Relaxed point defects in Zr2ON2 (C2/m)

Each is one defect in a periodic cell, named by the atoms that it adds and removes. Nearby atoms may have rearranged, and its site needn't be the most stable one. Unless it was free, the lattice is the bulk crystal's, which may come from another functional.

One interstitial H atom (HN30O15Zr30, charge +1), loosely relaxed in r2SCAN:
76
Lattice="5.353 1.648 8.105 1.4864 6.592 -8.0986 -6.8394 8.24 -0.0064" pbc="T T T"
Zr -2.852 11.501 -7.022
Zr 0.778 8.224 -6.585
N -4.043 13.147 -5.774
N 0.539 6.592 -5.318
N 0.539 9.854 -5.317
O -1.941 8.228 -5.019
O -1.925 11.512 -5.026
Zr -4.276 11.504 -4.261
Zr 2.542 6.525 -4.199
Zr -1.05 6.584 -3.857
Zr -1.067 13.173 -3.857
Zr -1.046 9.872 -3.847
O 3.425 8.234 -3.094
O -3.392 9.873 -3.087
O -3.386 13.17 -3.095
N 1.002 3.297 -2.781
N 0.992 6.577 -2.764
N 0.988 9.89 -2.762
N -1.287 4.921 -2.333
N -1.285 8.227 -2.339
N -1.293 11.532 -2.342
N -1.289 14.833 -2.336
Zr -6.081 9.887 -1.567
Zr 0.713 4.936 -1.542
Zr 0.708 8.235 -1.539
Zr 0.706 11.544 -1.546
Zr -2.44 6.563 -1.082
Zr 4.344 8.234 -1.089
Zr -2.447 9.877 -1.065
Zr -2.432 13.185 -1.067
N 2.437 4.971 -0.289
N -4.405 6.534 -0.298
N 2.414 8.246 -0.27
N -4.403 9.882 -0.271
N 2.418 11.508 -0.27
O 0.091 3.267 0.039
O -0.008 6.578 -0.007
O -0.039 9.872 -0.014
O -0.026 13.179 -0.026
O -6.721 8.238 0.052
N -2.383 4.905 0.268
N 4.453 6.614 0.269
N -2.414 8.207 0.259
N 4.461 9.872 0.293
N -2.407 11.542 0.268
Zr 2.467 3.343 1.013
Zr -4.387 8.171 0.998
Zr 2.491 6.603 1.078
Zr 2.486 9.875 1.091
Zr -0.707 4.936 1.566
Zr 6.134 6.575 1.569
Zr -0.725 8.23 1.551
Zr -0.717 11.517 1.556
N 1.308 4.959 2.333
N 1.301 8.231 2.322
N 1.306 11.518 2.321
N 1.344 1.643 2.358
H 2.312 1.624 2.685
N -0.991 6.585 2.78
N -0.974 9.875 2.786
N -0.985 13.162 2.781
O 3.385 3.258 3.086
O 3.427 6.591 3.079
O -3.455 8.269 3.067
Zr 1.072 6.605 3.844
Zr 1.049 3.346 3.898
Zr 1.084 9.875 3.855
Zr 4.293 4.928 4.253
Zr -2.502 9.879 4.282
O 1.956 4.943 5.019
O 1.978 8.227 5.006
N -0.492 6.588 5.316
N -0.475 9.874 5.33
N 4.077 3.285 5.787
Zr -0.764 8.22 6.548
Zr 2.876 4.931 7.022

One interstitial H atom (HN30O15Zr30, charge -1), loosely relaxed in r2SCAN:
76
Lattice="5.353 1.648 8.105 1.4864 6.592 -8.0986 -6.8394 8.24 -0.0064" pbc="T T T"
Zr -2.899 11.546 -7.039
Zr 0.754 8.245 -6.502
N -4.07 13.196 -5.796
N 0.428 6.556 -5.349
N 0.427 9.921 -5.346
O -1.977 8.239 -5.015
O -1.984 11.559 -5.017
Zr -4.29 11.565 -4.26
Zr 2.501 6.683 -4.243
H 1.478 8.235 -4.056
Zr -1.092 6.566 -3.853
Zr -1.08 13.2 -3.851
Zr -1.094 9.907 -3.846
O 3.521 8.239 -3.071
O -3.371 9.89 -3.114
O -3.411 13.205 -3.097
N 0.983 3.279 -2.779
N 0.946 6.488 -2.764
N 0.943 9.994 -2.764
N -1.331 4.915 -2.326
N -1.271 8.235 -2.341
N -1.325 11.567 -2.327
N -1.289 14.829 -2.325
Zr 0.755 8.237 -1.664
Zr 0.679 4.903 -1.532
Zr -6.133 9.884 -1.549
Zr 0.682 11.576 -1.526
Zr -2.473 6.59 -1.069
Zr -2.461 9.891 -1.07
Zr -2.502 13.184 -1.091
Zr 4.394 8.237 -1.048
N 2.395 4.94 -0.287
N -4.427 6.594 -0.293
N 2.405 8.244 -0.309
N -4.41 9.886 -0.331
N 2.406 11.536 -0.272
O -0.012 3.273 0.005
O -0.002 6.607 -0.01
O 6.815 8.229 -0.015
O -0.008 9.892 0
O 0.014 13.192 0.014
N -2.422 4.946 0.268
N 4.41 6.58 0.278
N -2.413 8.24 0.272
N 4.429 9.887 0.293
N -2.415 11.541 0.27
Zr 2.449 6.586 1.048
Zr 2.457 3.283 1.074
Zr -4.374 8.254 1.068
Zr 2.463 9.883 1.058
Zr 6.123 6.579 1.548
Zr -0.695 8.239 1.519
Zr -0.72 4.955 1.552
Zr -0.732 11.53 1.564
N 1.355 1.649 2.196
N 1.282 4.934 2.309
N 1.305 8.236 2.315
N 1.285 11.541 2.323
N -0.995 6.6 2.771
N -0.987 9.873 2.771
N -1.001 13.183 2.783
O 3.399 3.282 3.083
O 3.364 6.569 3.091
O -3.456 8.252 3.089
Zr 1.065 6.564 3.841
Zr 1.072 9.892 3.835
Zr 1.018 3.213 3.863
Zr 4.262 4.924 4.257
Zr -2.554 9.883 4.253
O 1.945 4.924 5.013
O 1.959 8.239 5.007
N -0.499 6.607 5.315
N -0.494 9.897 5.31
N 4.051 3.294 5.781
Zr -0.761 8.254 6.536
Zr 2.866 4.94 7.027

One interstitial H atom (HN60O30Zr60, atomic moments summing to 0.7 μB), relaxed in r2SCAN:
151
Lattice="-5.353 8.24 -8.105 -5.353 -8.24 -8.105 -13.6787 0 -0.0128" pbc="T T T"
N -19.956 -0.002 -15.945
Zr -21.919 0.003 -15.164
Zr -18.258 0.001 -14.661
N -9.416 -1.645 -13.888
N -16.249 -0.002 -13.891
N -9.408 1.648 -13.892
N -18.536 -1.647 -13.441
N -11.701 0.007 -13.437
N -18.537 1.651 -13.441
O -14.148 -1.649 -13.133
O -20.989 0.001 -13.141
O -14.149 1.649 -13.134
Zr -9.64 -3.292 -12.369
Zr -16.476 -1.656 -12.369
Zr -9.64 0.004 -12.367
Zr -16.474 1.649 -12.372
Zr -9.64 3.294 -12.368
Zr -13.267 -3.299 -11.963
Zr -20.103 -1.643 -11.972
Zr -13.266 0 -11.965
Zr -20.104 1.649 -11.974
Zr -13.265 3.296 -11.964
O -8.749 -4.943 -11.197
O -15.591 -3.303 -11.202
O -8.757 -1.643 -11.2
O -15.591 -0.001 -11.203
O -8.752 1.649 -11.202
O -15.591 3.299 -11.202
O -8.756 4.939 -11.201
N -18.052 -4.904 -10.889
N -11.199 -3.296 -10.896
N -18.042 -1.645 -10.897
N -11.205 0.001 -10.897
N -18.04 1.647 -10.903
N -11.205 3.292 -10.897
N -18.042 4.938 -10.898
N -20.329 0.003 -10.453
N -20.329 3.295 -10.453
N -13.479 -4.939 -10.439
N -20.34 -3.287 -10.449
N -13.491 -1.648 -10.445
N -13.495 1.649 -10.445
N -13.491 4.946 -10.445
Zr -18.308 -6.593 -9.701
Zr -11.471 -4.941 -9.673
Zr -18.332 -3.276 -9.66
Zr -11.48 -1.646 -9.678
Zr -18.317 0.005 -9.68
Zr -11.485 1.647 -9.67
Zr -18.316 3.291 -9.68
Zr -11.48 4.941 -9.678
Zr -18.333 6.571 -9.66
Zr -14.648 -6.593 -9.176
Zr -7.821 -4.943 -9.172
Zr -14.666 -3.298 -9.186
Zr -7.83 -1.647 -9.181
Zr -14.66 -0.002 -9.182
Zr -7.824 1.648 -9.18
Zr -14.66 3.297 -9.181
Zr -7.829 4.942 -9.181
Zr -14.666 6.593 -9.185
N -16.625 -6.591 -8.408
N -9.78 -4.942 -8.385
N -16.626 -3.294 -8.393
N -9.787 -1.649 -8.392
N -16.622 0.002 -8.394
N -9.783 1.649 -8.4
N -16.622 3.296 -8.394
N -9.787 4.948 -8.393
N -16.627 6.593 -8.393
O -12.193 -6.591 -8.116
O -5.357 -4.946 -8.11
O -12.19 -3.297 -8.118
O -5.355 -1.645 -8.107
O -12.197 -0.001 -8.121
O -19.031 1.649 -8.123
O -12.197 3.296 -8.12
O -5.356 4.942 -8.108
O -12.191 6.595 -8.118
N -7.763 -6.592 -7.839
N -14.603 -4.942 -7.84
N -7.764 -3.295 -7.837
N -14.603 -1.651 -7.846
N -7.762 0 -7.84
N -14.596 1.648 -7.838
N -7.762 3.297 -7.84
N -14.603 4.947 -7.845
N -7.764 6.59 -7.838
Zr -16.566 -4.944 -7.059
Zr -16.562 -1.647 -7.054
Zr -9.722 0 -7.052
Zr -16.562 1.65 -7.054
Zr -9.722 3.299 -7.052
Zr -16.562 4.947 -7.054
Zr -9.724 -6.591 -7.047
Zr -9.724 -3.292 -7.045
Zr -9.724 6.591 -7.046
Zr -6.064 -6.59 -6.56
Zr -12.906 -4.942 -6.557
Zr -12.899 -1.654 -6.57
Zr -6.071 0.001 -6.552
Zr -6.072 3.298 -6.552
Zr -12.899 4.953 -6.569
Zr -6.075 -3.296 -6.545
Zr -12.92 1.65 -6.544
Zr -6.075 6.595 -6.545
N -10.896 -4.942 -5.787
N -4.063 -3.299 -5.783
N -10.895 -1.642 -5.788
N -4.059 -0.001 -5.781
N -10.87 1.648 -5.842
N -4.06 3.297 -5.781
N -10.894 4.938 -5.79
N -13.219 -0.02 -5.355
N -13.219 3.321 -5.355
N -6.348 -4.946 -5.332
N -13.184 -3.292 -5.337
N -6.348 -1.645 -5.329
N -6.343 1.651 -5.331
N -6.348 4.946 -5.33
O -15.635 -4.944 -5.037
O -8.795 -3.294 -5.027
O -15.645 -1.654 -5.032
O -8.794 0.006 -5.027
O -15.64 1.649 -5.031
O -8.794 3.292 -5.028
O -15.645 4.952 -5.031
Zr -11.123 -3.287 -4.265
Zr -4.286 -1.651 -4.263
Zr -11.125 0.03 -4.263
Zr -4.286 1.649 -4.264
Zr -11.126 3.266 -4.264
H -12.377 1.647 -4.074
Zr -14.75 -3.3 -3.867
Zr -7.913 -1.645 -3.858
Zr -14.768 -0.012 -3.866
Zr -7.904 1.649 -3.853
Zr -14.768 3.31 -3.866
O -10.238 -1.642 -3.096
O -3.397 0.001 -3.092
O -10.184 1.649 -3.092
N -5.846 -1.651 -2.791
N -12.698 -0.044 -2.783
N -5.844 1.647 -2.788
N -14.964 1.649 -2.353
N -14.987 -1.655 -2.345
N -8.127 -0.002 -2.334
Zr -6.119 -0.003 -1.569
Zr -2.469 -0.002 -1.068
N -4.428 0 -0.28
O -0.004 0.003 -0.005
